Relaxed surfaces of CuCdAlS3 (C2221)

Miller indices refer to the conventional cell with roughly a = 5.5 Å, b = 16.4 Å, c = 5.5 Å. A slab's termination, or an adsorbate's site, needn't be the most stable one. Unless it was free, the lattice is the bulk crystal's, which may come from another functional.

A (100) slab (8 Al, 8 Cd, 8 Cu and 24 S atoms), relaxed in r2SCAN:
48
Lattice="5.4419 0 0 0 16.5387 0 0 0 28.0422" pbc="T T F"
Cu 3.978 1.324 8.312
S 2.359 2.704 8.426
S 3.259 13.829 8.367
S 0.127 16.452 8.57
Cd 1.55 13.121 9.831
Al 4.11 15.23 9.828
Al 1.376 1.264 9.874
Cd 3.822 3.751 10.131
Cu 3.972 9.6 11.049
S 2.884 5.787 11.186
S 2.33 10.935 11.221
S 2.75 16.526 11.2
S 0.136 2.505 11.344
S 0.084 8.168 11.362
S 5.358 14.06 11.372
Cu 4.095 1.25 12.622
Cd 1.423 4.319 12.614
Cd 4.04 12.275 12.597
Cu 1.374 15.327 12.644
Al 4.111 6.942 12.673
Al 1.307 9.526 12.709
S 2.684 2.538 13.96
S 2.73 8.252 13.97
S 2.743 14.011 13.973
S 0.009 0.017 14.072
S 5.405 5.731 14.082
S 0.022 10.797 14.07
Al 4.028 15.282 15.334
Al 1.391 1.327 15.369
Cd 4.143 3.951 15.428
Cu 1.374 7.02 15.42
Cu 4.095 9.481 15.398
Cd 1.319 12.533 15.445
S 2.805 0.101 16.68
S 2.857 5.764 16.698
S 2.637 10.748 16.67
S 0.029 8.283 16.843
S 5.05 13.873 16.821
S 0.163 2.483 16.856
Cu 1.251 15.208 16.993
Cd 1.101 4.518 17.911
Al 4.097 7.005 18.168
Al 1.389 9.578 18.214
Cd 4.271 11.687 18.211
S 2.848 8.357 19.472
S 5.08 5.565 19.616
Cu 1.257 6.945 19.73
S 0.538 10.979 19.675

A (110) slab (4 Al, 4 Cd, 4 Cu and 12 S atoms), relaxed in r2SCAN:
24
Lattice="5.4419 0 0 0 8.7091 0 0 0 23.9713" pbc="T T F"
S 3.21 7.522 7.053
S 0.103 1.219 8.101
Cd 1.536 6.335 8.227
Cu 3.976 2.661 8.259
S 2.33 3.862 8.872
Al 4.072 8.358 8.884
Al 1.29 2.055 9.827
S 5.333 6.773 9.978
S 2.715 0.446 10.601
Cd 4.034 4.687 10.602
S 0.003 2.814 11.529
Cu 1.338 7.559 11.608
Cu 4.059 1.15 12.363
S 2.724 5.896 12.442
Cd 1.313 4.022 13.369
S 5.436 8.263 13.37
S 2.612 1.936 13.993
Al 4.011 6.655 14.144
Al 1.351 0.351 15.088
S 5.051 4.848 15.1
Cd 4.257 2.374 15.744
Cu 1.255 6.048 15.713
S 2.824 7.491 15.87
S 0.489 1.187 16.918

A (101) slab (12 Al, 12 Cd, 12 Cu and 36 S atoms), relaxed in r2SCAN:
72
Lattice="7.7123 0 0 0 16.5387 0 0 0 24.0988" pbc="T T F"
S 4.808 14.116 6.854
S 0.901 2.438 6.95
S 4.863 2.405 7.005
S 0.954 8.233 6.999
S 1.014 14.042 7.261
S 4.777 8.272 7.351
Cd 6.631 12.763 7.633
Al 6.757 1.51 7.666
Cu 2.858 1.582 7.675
Cd 3.058 12.681 7.672
Cu 6.828 7.335 7.864
Al 2.765 7.446 7.888
Cd 0.979 3.99 8.921
Cd 4.791 4.055 8.892
Cu 1.037 9.276 9.019
Cu 4.789 15 8.952
S 6.81 10.759 9.103
Al 0.992 15.221 9.149
S 2.858 5.65 9.193
Al 4.897 9.55 9.193
S 2.944 10.737 9.216
S 6.739 16.406 9.164
S 2.905 16.451 9.219
S 6.758 5.615 9.311
Cu 6.726 1.241 11.029
S 1.002 2.464 11.019
S 4.767 2.491 10.964
S 4.854 13.953 11.05
Al 2.895 1.217 11.072
Cu 2.914 7.006 11.084
S 0.918 8.228 11.119
S 4.87 8.266 11.102
S 0.932 13.989 11.064
Al 6.734 6.93 11.154
Cd 6.769 12.29 11.158
Cd 2.875 12.382 11.198
Cd 4.799 4.02 12.941
Cd 0.981 4.113 12.901
Al 4.834 15.199 12.945
S 2.924 5.72 13.035
S 6.714 5.684 13.049
Al 0.961 9.487 13.026
Cu 0.942 15.276 13.015
S 2.938 16.497 12.98
S 6.698 16.535 12.997
Cu 4.842 9.51 13.069
S 2.854 10.733 13.08
S 6.802 10.76 13.134
S 4.811 13.884 14.788
Al 6.672 1.28 14.906
S 0.913 2.468 14.882
Al 2.864 6.951 14.95
S 4.829 8.137 14.935
S 0.951 8.181 14.88
S 0.998 13.919 14.906
S 4.758 2.49 14.996
Cu 2.819 1.007 15.08
Cu 6.779 6.73 15.147
Cd 2.878 12.26 15.177
Cd 6.777 12.324 15.206
Cu 4.741 15.605 16.235
Al 1.091 15.715 16.211
Cd 0.798 4.411 16.427
Al 4.811 9.779 16.433
Cu 0.998 9.852 16.424
Cd 4.937 4.493 16.466
S 6.791 0.003 16.748
S 2.842 5.772 16.837
S 2.955 10.707 17.148
S 6.706 10.674 17.094
S 2.902 16.502 17.1
S 6.76 5.846 17.245

A (130) slab (6 Al, 6 Cd, 6 Cu and 18 S atoms), relaxed in r2SCAN:
36
Lattice="5.4419 0 0 0 11.6438 0 0 0 24.4368" pbc="T T F"
S 2.677 0.835 7.102
S 2.499 4.552 7.15
S 2.96 8.812 7.38
Al 1.657 2.596 7.785
Cd 1.638 6.815 7.814
Cu 1.768 10.637 7.977
Cu 3.82 0.721 9.077
S 5.352 2.582 9.155
Cd 4.055 4.744 9.16
Al 4.025 8.77 9.331
S 5.399 10.588 9.351
S 5.311 6.885 9.536
S 2.589 0.728 11.063
S 2.683 8.695 11.205
Al 1.294 10.512 11.194
Cd 1.265 2.882 11.313
Cu 1.336 6.793 11.35
S 2.737 4.933 11.365
Cd 3.986 0.863 13.123
Cu 4.057 8.596 13.087
S 0.016 10.456 13.072
Al 4.014 4.878 13.243
S 5.404 6.695 13.231
S 5.31 3.017 13.374
S 2.59 8.504 14.901
S 2.678 4.801 15.086
Al 1.304 6.62 15.106
S 2.631 1.163 15.282
Cd 1.334 10.645 15.276
Cu 1.099 3.024 15.36
Cu 4.489 4.752 16.46
Cd 4.359 8.574 16.623
Al 4.378 1.149 16.652
S 0.239 6.578 17.057
S 5.398 2.91 17.335
S 5.219 10.837 17.287

A (110) slab (8 Al, 8 Cd, 8 Cu and 24 S atoms), relaxed in r2SCAN:
48
Lattice="5.4419 0 0 0 17.4182 0 0 0 25.5445" pbc="T T F"
S 3.063 5.842 7.88
S 3.129 14.566 7.874
Cu 1.497 15.893 8.222
S 0.113 8.176 8.882
Cu 4.008 9.627 9.039
S 5.347 17.123 8.955
Cd 1.623 4.351 9.078
Cd 1.591 13.143 9.155
S 2.489 2.016 9.57
Al 4.061 6.596 9.655
S 2.362 10.799 9.686
Al 4.064 15.449 9.758
Al 1.296 0.446 10.605
Al 1.266 8.981 10.638
S 5.348 5.043 10.739
S 5.26 13.757 10.736
Cd 4.023 2.971 11.292
S 2.744 7.439 11.402
S 2.657 16.177 11.42
Cd 4.026 11.624 11.487
S 5.408 1.111 12.317
S 0.032 9.795 12.345
Cu 1.341 5.845 12.36
Cu 1.298 14.53 12.366
S 2.753 4.194 13.2
Cu 4.062 8.144 13.184
S 2.687 12.878 13.227
Cu 4.019 16.878 13.179
Cd 1.305 2.365 14.057
S 0.023 6.55 14.143
S 5.378 15.231 14.125
Cd 1.302 11.018 14.253
S 2.539 0.232 14.809
S 2.627 8.946 14.805
Al 3.987 5.008 14.906
Al 4.017 13.543 14.939
Al 1.343 15.959 15.787
S 5.083 3.19 15.858
Al 1.34 7.393 15.889
S 5.21 11.973 15.974
Cd 4.312 0.846 16.39
Cu 1.287 4.362 16.505
Cd 4.344 9.638 16.467
S 2.626 14.284 16.589
S 2.834 5.813 16.663
Cu 4.218 15.514 17.323
S 0.342 8.147 17.665
S 0.408 16.841 17.67
